Relaxed structures from a DFT study of Al at the coincidence interface of Mo(110) with O-terminated α-quartz SiO2(0001)

They can include metastable forms and reference structures, such as a clean host or a free molecule. Learned potentials proposed many of the starting structures, and made any amorphous part.

A slab (Mo101O72Si30, net moment 3.5 μB), relaxed in r2SCAN with the first 35 atoms held:
203
Lattice="-5.4572 7.7176 0 -11.8239 -5.1451 0 0 0 35.64" pbc="T T F"
Si -12.531 -2.792 15.338
Si -7.523 -2.19 15.453
Si -14.877 1.474 15.468
Si -10.098 1.715 15.466
Si -5.642 1.717 15.479
Si -8.305 5.784 15.452
O -11.284 -2.181 16.149
O -13.486 1.748 16.289
O -7.02 1.66 16.337
O -9.639 5.588 16.342
O -8.462 -3.113 16.423
O -1.855 1.932 16.425
O -6.837 -1.115 16.478
O -10.925 0.724 16.47
O -9.459 2.805 16.505
O -16.039 1.476 16.639
O -4.506 1.902 16.625
O -7.241 6.363 16.605
Mo -7.851 2.904 17.947
Mo -13.236 3.101 17.922
Mo -7.103 0.399 17.982
Mo -1.542 0.508 18.017
Mo -12.432 0.595 17.952
Mo -11.426 -2.147 18.101
Mo -5.852 -2.061 18.081
Mo -5.995 5.548 18.121
Mo -8.857 -2.112 18.238
Mo -9.684 0.322 18.194
Mo -16.141 3.01 18.227
Mo -5.123 3.145 18.238
Mo -2.332 3.076 18.17
Mo -10.656 3.222 18.189
Mo -8.697 5.745 18.187
Mo -15.092 0.411 18.263
Mo -4.177 0.569 18.258
O -3.901 0.278 6.488
O -6.86 4.252 6.539
O -13.827 -0.558 6.608
O -9.395 -0.787 6.692
O -11.231 -4.009 6.81
O -12.036 2.909 6.933
O -3.337 3.76 7.008
O -8.006 1.272 7.314
O -9.92 -3.291 7.41
O -9.963 5.65 7.547
O -5.918 -2.212 7.763
Si -3.983 -0.506 7.881
Si -8.975 0.087 7.991
O -8.261 2.529 7.992
Si -6.902 3.511 7.962
Si -13.982 -1.165 8.094
Si -11.834 3.927 8.135
Si -10.666 -4.456 8.258
O -5.565 2.685 8.343
O -15.459 1.841 8.545
O -13.084 -2.365 8.65
O -2.567 -0.829 8.634
O -10.21 0.739 8.811
O -4.875 0.245 9.015
O -13.192 4.334 8.973
O -8.115 -0.748 9.076
O -10.802 3.3 9.226
O -7.198 4.45 9.258
O -14.227 -0.263 9.404
O -11.469 -4.102 9.62
Si -5.303 1.687 9.576
Si -7.908 5.779 9.804
Si -7.825 -2.078 9.923
Si -15.121 0.988 9.873
Si -10.451 1.888 9.91
Si -12.434 -2.87 10.033
O -9.348 5.4 10.412
O -6.629 1.546 10.466
O -4.177 2.329 10.552
O -4.627 5.588 10.604
O -6.479 -1.939 10.792
O -11.568 -1.733 10.799
O -11.692 1.45 10.852
O -14.29 1.871 10.94
O -9.178 2.036 10.895
O -9.017 -2.294 10.982
O -7.066 6.392 11.045
O -1.711 1.794 11.108
Si -5.053 -2.102 11.479
Si -7.754 1.773 11.565
Si -3.1 2.326 11.735
Si -5.652 6.098 11.736
Si -10.323 -1.903 11.812
Si -12.938 1.744 11.807
O -4.792 -0.747 12.316
O -16.896 2.275 12.42
O -2.979 3.816 12.37
O -7.735 0.438 12.491
O -7.452 3.03 12.541
O -10.475 4.383 12.544
O -12.767 3.136 12.632
O -10.135 -0.536 12.669
O -10.547 -3.065 12.899
O -13.065 0.549 12.895
O -5.827 5.036 12.942
O -3.48 1.386 12.99
Si -13.955 -0.616 13.541
Si -8.804 -0.185 13.513
Si -4.159 0.044 13.538
Si -11.522 3.649 13.52
Si -10.946 -4.454 13.56
Si -6.677 3.883 13.647
O -8.311 -1.535 14.231
O -13.038 -1.718 14.264
O -3.034 -0.807 14.325
O -10.917 2.356 14.261
O -15.162 2.645 14.405
O -5.639 2.992 14.504
O -12.147 -4.182 14.612
O -5.336 0.404 14.606
O -14.887 0.048 14.707
O -8.98 0.846 14.732
O -7.734 4.464 14.744
O -11.862 4.629 14.75
Mo -11.514 1.796 20.226
Mo -8.725 1.765 20.245
Mo -12.398 -3.367 20.34
Mo -9.655 -3.39 20.313
Mo -13.249 -0.811 20.318
Mo -10.595 -0.781 20.33
Mo -7.818 -0.83 20.332
Mo -5.131 -0.786 20.291
Mo -14.177 1.759 20.282
Mo -6.05 1.796 20.289
Mo -3.265 1.77 20.311
Mo -9.641 4.336 20.303
Mo -12.406 4.379 20.337
Mo -6.946 4.357 20.296
Mo -4.183 4.353 20.349
Mo -5.144 6.934 20.295
Mo -2.355 -0.796 20.371
Mo -8.76 -2.07 22.546
Mo -6.011 -2.094 22.535
Mo -15.112 0.493 22.544
Mo -12.376 0.493 22.548
Mo -9.67 0.498 22.514
Mo -6.934 0.483 22.537
Mo -5.111 3.048 22.549
Mo -13.286 3.061 22.535
Mo -10.553 3.055 22.523
Mo -7.841 3.055 22.535
Mo -8.756 5.638 22.541
Mo -11.469 -2.101 22.568
Mo -4.206 0.489 22.555
Mo -1.473 0.487 22.556
Mo -16.018 3.054 22.554
Mo -2.374 3.069 22.562
Mo -6.016 5.621 22.565
Mo -12.382 -3.369 24.795
Mo -9.651 -3.379 24.784
Mo -13.297 -0.801 24.773
Mo -10.563 -0.802 24.788
Mo -7.84 -0.796 24.756
Mo -5.105 -0.798 24.769
Mo -2.377 -0.791 24.793
Mo -14.205 1.772 24.778
Mo -11.473 1.769 24.76
Mo -8.748 1.775 24.758
Mo -6.02 1.78 24.762
Mo -3.289 1.775 24.785
Mo -12.386 4.343 24.75
Mo -9.657 4.345 24.762
Mo -4.194 4.344 24.788
Mo -6.931 4.354 24.761
Mo -5.103 6.924 24.781
Mo -11.485 -2.085 27.034
Mo -8.74 -2.1 27.014
Mo -6.022 -2.08 27
Mo -15.111 0.486 26.991
Mo -12.391 0.491 27.007
Mo -9.667 0.478 27.02
Mo -6.926 0.488 27.004
Mo -4.206 0.503 27.016
Mo -1.46 0.49 27.039
Mo -7.835 3.049 27.009
Mo -2.358 3.046 27.044
Mo -16.041 3.075 27.04
Mo -13.287 3.051 27
Mo -10.57 3.073 27.007
Mo -5.114 3.072 26.998
Mo -8.736 5.642 27.024
Mo -6.011 5.631 27.011
Mo -9.583 -3.339 29.094
Mo -10.545 -0.768 29.086
Mo -7.797 -0.765 29.13
Mo -5.152 -0.832 29.133
Mo -2.402 -0.821 29.086
Mo -13.318 -0.7 29.108
Mo -3.361 1.75 29.098
Mo -14.166 1.759 29.134
Mo -11.471 1.818 29.134
Mo -8.749 1.771 29.135
Mo -6.004 1.772 29.139
Mo -12.399 4.349 29.14
Mo -6.929 4.302 29.138
Mo -9.654 4.352 29.133
Mo -4.232 4.364 29.135
Mo -5.084 6.823 29.106
